Relaxed structures: Fm-3m KCl(110) on P-31m CaSb2O6(11-20)

5 cells of KCl(110) on 3 of CaSb2O6(11-20), with [1-11] along [1-101]; the film is strained by +3.2% and −4.2% in the plane and +0.6% along its normal. The learned potential PET-MAD placed the film on the substrate, for up to three pairs of terminations. DFT then relaxed up to 6 Å on each side of the interface, with the rest of the substrate held and the rest of the film rigid, and the same atoms of each slab alone.

The interface (21 Ca, 45 Cl, 45 K, 126 O and 42 Sb atoms), relaxed in r2SCAN+rVV10:
279
Lattice="4.9894 9.0983 0 -9.9787 9.0983 0 0 0 50.4" pbc="T T F"
O -3.583 7.446 6.513
O 1.406 7.446 6.513
O -8.573 10.747 6.516
O -3.584 10.747 6.516
O 1.405 10.747 6.516
O -3.583 16.544 6.513
O -3.779 4.548 6.746
O 1.211 4.548 6.746
O -3.779 13.646 6.746
Sb -2.798 3.011 7.501
Sb -2.797 6.086 7.5
Sb 2.193 6.086 7.5
Ca -9.835 9.097 7.476
Ca -4.846 9.097 7.476
Ca 0.144 9.097 7.476
Sb -7.787 12.109 7.501
Sb -2.798 12.109 7.501
Sb -2.797 15.184 7.5
O -1.554 4.547 7.961
O -6.543 13.646 7.961
O -1.554 13.646 7.961
O -1.466 1.754 8.422
O -6.455 7.341 8.422
O -1.466 7.341 8.422
O 3.524 7.341 8.422
O -6.456 10.853 8.422
O -1.466 10.853 8.422
O 1.326 2.902 9.264
O -3.664 6.196 9.262
O 1.325 6.196 9.262
O -3.663 12.001 9.264
O 1.326 12.001 9.264
O -3.664 15.294 9.262
O -8.58 9.098 9.441
O -3.59 9.098 9.441
O 1.399 9.098 9.441
Ca -0.088 4.549 10.125
Sb -7.48 7.574 10.119
Sb -2.491 7.574 10.119
Sb 2.499 7.574 10.119
Sb -7.479 10.621 10.12
Sb -2.489 10.621 10.12
Sb 2.5 10.621 10.12
Ca -5.077 13.647 10.125
Ca -0.088 13.647 10.125
O -6.376 9.097 10.792
O -1.387 9.097 10.792
O 3.602 9.097 10.792
O -1.401 2.873 11.099
O -6.393 6.223 11.098
O -1.404 6.223 11.098
O -6.391 11.972 11.099
O -1.401 11.972 11.099
O -6.393 15.321 11.098
O -3.586 7.425 11.792
O 1.403 7.425 11.792
O -8.575 10.772 11.792
O -3.586 10.772 11.792
O 1.403 10.772 11.792
O -3.586 16.523 11.792
O -3.586 4.549 12.064
O 1.403 4.549 12.064
O -3.586 13.647 12.064
Ca 0 0 12.758
Sb -2.495 3.033 12.758
Sb -2.495 6.066 12.758
Sb 2.495 6.066 12.758
Ca -4.989 9.098 12.758
Ca 0 9.098 12.758
Sb -7.484 12.131 12.758
Sb -2.495 12.131 12.758
Sb -2.495 15.164 12.758
O -1.403 4.549 13.452
O -6.393 13.647 13.452
O -1.403 13.647 13.452
O -1.403 1.674 13.724
O -6.393 7.425 13.724
O -1.403 7.425 13.724
O 3.586 7.425 13.724
O -6.393 10.772 13.724
O -1.403 10.772 13.724
O 1.403 2.876 14.418
O -3.586 6.223 14.418
O 1.403 6.223 14.418
O -3.586 11.974 14.418
O 1.403 11.974 14.418
O -3.586 15.321 14.418
O -8.575 9.098 14.691
O -3.586 9.098 14.691
O 1.403 9.098 14.691
Ca -4.989 4.549 15.384
Ca 0 4.549 15.384
Sb -7.484 7.582 15.384
Sb -2.495 7.582 15.384
Sb 2.495 7.582 15.384
Sb -7.484 10.615 15.384
Sb -2.495 10.615 15.384
Sb 2.495 10.615 15.384
Ca -4.989 13.647 15.384
O -6.393 9.098 16.078
O -1.403 9.098 16.078
O 3.586 9.098 16.078
O -1.403 2.876 16.351
O -6.393 6.223 16.351
O -1.403 6.223 16.351
O -6.393 11.974 16.351
O -1.403 11.974 16.351
O -6.393 15.321 16.351
O -3.586 7.425 17.045
O 1.403 7.425 17.045
O -8.575 10.772 17.045
O -3.586 10.772 17.045
O 1.403 10.772 17.045
O -3.586 16.523 17.045
O -3.586 4.549 17.317
O 1.403 4.549 17.317
O -3.586 13.647 17.317
Ca 0 0 18.011
Sb -2.495 3.033 18.011
Sb -2.495 6.066 18.011
Sb 2.495 6.066 18.011
Ca -4.989 9.098 18.011
Ca 0 9.098 18.011
Sb -7.484 12.131 18.011
Sb -2.495 12.131 18.011
Sb -2.495 15.164 18.011
O -1.403 4.549 18.705
O -6.393 13.647 18.705
O -1.403 13.647 18.705
O -6.415 7.461 18.946
O -6.414 10.738 18.949
O -1.419 1.665 18.984
O 3.565 7.437 18.982
O -1.466 7.472 18.958
O -1.461 10.769 19.01
O 1.399 2.868 19.647
O -3.609 6.213 19.659
O 1.393 6.238 19.67
O 1.402 11.948 19.671
O -3.618 12.014 19.681
O -3.59 15.335 19.656
O -8.602 9.085 19.974
O -3.678 9.142 19.998
O 1.373 9.11 20.041
Ca 0.057 4.537 20.622
Sb -7.472 7.577 20.615
Sb -2.572 7.61 20.611
Sb -7.491 10.606 20.601
Sb 2.492 7.575 20.66
Sb 2.515 10.634 20.677
Sb -2.57 10.668 20.691
Ca 0.077 13.565 20.651
Ca -4.923 13.711 20.672
O -6.414 9.101 21.346
O -1.467 9.114 21.274
O 3.605 9.094 21.319
O -6.298 6.156 21.405
O -1.32 6.265 21.471
O -6.322 12.005 21.461
O -1.391 2.949 21.552
O -1.411 11.986 21.607
O -6.404 15.295 21.584
O -8.567 10.895 22.23
O -3.562 7.345 22.314
O -3.479 16.39 22.301
O 1.43 7.408 22.364
O -3.566 10.806 22.434
O 1.489 10.816 22.395
O -3.444 4.563 22.74
O 1.463 4.595 22.701
O -3.462 13.618 22.841
Ca -0.094 9.075 23.04
Sb -7.303 12.188 23.13
Sb -2.164 15.076 23.141
Sb -2.228 6.082 23.18
Ca -9.932 9.066 23.191
Sb -2.256 2.998 23.36
Sb 2.636 6.159 23.364
Ca -5.192 9.145 23.392
Sb -2.254 11.998 23.441
O -1.262 4.588 24.033
O -1.18 13.578 23.97
O -6.338 13.664 24.002
O -1.158 1.697 24.146
O -6.302 7.259 24.176
O -1.517 7.436 24.247
O 3.723 7.438 24.198
O -1.234 10.602 24.169
O -6.615 10.836 24.2
Cl 1.308 6.217 25.562
Cl -3.462 12.056 25.641
Cl 1.416 12.141 25.613
Cl -8.894 8.534 25.788
K -4.809 14.729 25.798
K -5.015 5.953 26.034
Cl -4.843 8.945 26.203
K -1.748 8.994 26.222
K 3.148 9.413 26.154
K -7.263 10.963 26.577
K -1.026 4.52 26.782
Cl -2.635 6.813 28.241
Cl 0.132 1.958 28.343
Cl 0.927 9.244 28.321
K -0.219 12.065 28.377
Cl -5.966 13.115 28.397
Cl -1.951 14.607 28.405
K 2.334 6.539 28.514
K -4.282 10.58 28.508
K -8.261 8.232 28.611
K -4.772 6.495 30.484
K -0.933 8.186 30.542
Cl -6.271 9.348 30.54
K 3.068 10.246 30.544
Cl -5.439 16.545 30.547
Cl -2.269 11.052 30.576
K -7.943 12.02 30.61
K -3.882 13.811 30.637
Cl -3.43 3.764 30.663
Cl 0.627 5.58 30.696
Cl 0.114 1.968 32.811
K -1.383 4.698 32.811
K 2.609 6.517 32.811
Cl -2.88 7.427 32.811
K -8.368 8.337 32.811
Cl 1.112 9.247 32.811
K -4.376 10.157 32.811
K -0.385 11.976 32.811
Cl -5.873 12.886 32.811
Cl -1.882 14.706 32.811
Cl -3.378 3.788 35.03
Cl 0.613 5.608 35.03
K -4.875 6.517 35.03
K -0.884 8.337 35.03
Cl -6.372 9.247 35.03
K 3.108 10.157 35.03
Cl -2.38 11.067 35.03
K -7.869 11.976 35.03
K -3.877 13.796 35.03
Cl -5.374 16.526 35.03
Cl 0.114 1.968 37.25
K -1.383 4.698 37.25
K 2.609 6.517 37.25
Cl -2.88 7.427 37.25
K -8.368 8.337 37.25
Cl 1.112 9.247 37.25
K -4.376 10.157 37.25
K -0.385 11.976 37.25
Cl -5.873 12.886 37.25
Cl -1.882 14.706 37.25
Cl -3.378 3.788 39.471
Cl 0.613 5.608 39.471
K -4.875 6.517 39.471
K -0.884 8.337 39.471
Cl -6.372 9.247 39.471
K 3.108 10.157 39.471
Cl -2.38 11.067 39.471
K -7.869 11.976 39.471
K -3.877 13.796 39.471
Cl -5.374 16.526 39.471
Cl 0.114 1.969 41.714
K -1.377 4.7 41.721
K 2.614 6.519 41.721
Cl -2.88 7.428 41.714
K -8.362 8.339 41.721
Cl 1.111 9.248 41.714
K -4.371 10.159 41.721
K -0.379 11.978 41.721
Cl -5.874 12.887 41.714
Cl -1.882 14.707 41.714
K -4.877 6.515 43.815
K -0.886 8.334 43.815
K 3.105 10.154 43.815
K -7.871 11.974 43.815
K -3.88 13.793 43.815
Cl -3.371 3.791 43.87
Cl 0.621 5.61 43.87
Cl -6.364 9.25 43.87
Cl -2.373 11.069 43.87
Cl -5.366 16.528 43.87

The strained slab of Fm-3m KCl(110) alone (45 Cl and 45 K atoms), relaxed in r2SCAN+rVV10:
90
Lattice="4.9894 9.0983 0 -9.9787 9.0983 0 0 0 30.72" pbc="T T F"
Cl -3.359 3.792 6.522
Cl 0.632 5.617 6.52
Cl -6.352 9.249 6.522
Cl -2.366 11.077 6.523
Cl -5.355 16.535 6.526
K -4.862 6.516 6.595
K -0.876 8.344 6.593
K 3.12 10.158 6.596
K -7.855 11.976 6.591
K -3.87 13.802 6.596
Cl 0.128 1.977 8.704
K -1.364 4.706 8.665
K 2.623 6.522 8.668
Cl -2.869 7.433 8.705
K -8.35 8.347 8.668
Cl 1.122 9.253 8.704
K -4.36 10.162 8.669
K -0.369 11.984 8.668
Cl -5.865 12.891 8.704
Cl -1.872 14.713 8.705
Cl -3.365 3.797 10.921
Cl 0.625 5.618 10.922
K -4.865 6.522 10.942
K -0.872 8.343 10.943
Cl -6.359 9.258 10.925
K 3.119 10.16 10.941
Cl -2.367 11.075 10.924
K -7.859 11.984 10.943
K -3.867 13.799 10.941
Cl -5.362 16.533 10.923
Cl 0.124 1.977 13.14
K -1.373 4.707 13.14
K 2.618 6.526 13.14
Cl -2.87 7.436 13.14
K -8.358 8.346 13.14
Cl 1.122 9.256 13.14
K -4.367 10.166 13.14
K -0.375 11.985 13.14
Cl -5.864 12.895 13.14
Cl -1.872 14.715 13.14
Cl -3.369 3.797 15.36
Cl 0.623 5.616 15.36
K -4.866 6.526 15.36
K -0.874 8.346 15.36
Cl -6.362 9.256 15.36
K 3.117 10.166 15.36
Cl -2.371 11.075 15.36
K -7.859 11.985 15.36
K -3.868 13.805 15.36
Cl -5.365 16.534 15.36
Cl 0.124 1.977 17.58
K -1.373 4.707 17.58
K 2.618 6.526 17.58
Cl -2.87 7.436 17.58
K -8.358 8.346 17.58
Cl 1.122 9.256 17.58
K -4.367 10.166 17.58
K -0.375 11.985 17.58
Cl -5.864 12.895 17.58
Cl -1.872 14.715 17.58
Cl -3.369 3.797 19.8
Cl 0.623 5.616 19.8
K -4.866 6.526 19.8
K -0.874 8.346 19.8
Cl -6.362 9.256 19.8
K 3.117 10.166 19.8
Cl -2.371 11.075 19.8
K -7.859 11.985 19.8
K -3.868 13.805 19.8
Cl -5.365 16.534 19.8
Cl 0.123 1.978 22.044
Cl -2.87 7.437 22.044
Cl 1.121 9.257 22.044
Cl -5.864 12.896 22.044
Cl -1.872 14.716 22.044
K -1.368 4.708 22.05
K 2.624 6.528 22.05
K -8.353 8.348 22.05
K -4.361 10.168 22.05
K -0.37 11.987 22.05
K -4.868 6.524 24.145
K -0.876 8.343 24.145
K 3.115 10.163 24.145
K -7.862 11.983 24.145
K -3.87 13.802 24.145
Cl -3.361 3.8 24.2
Cl 0.63 5.619 24.2
Cl -6.355 9.258 24.2
Cl -2.363 11.078 24.2
Cl -5.357 16.537 24.2
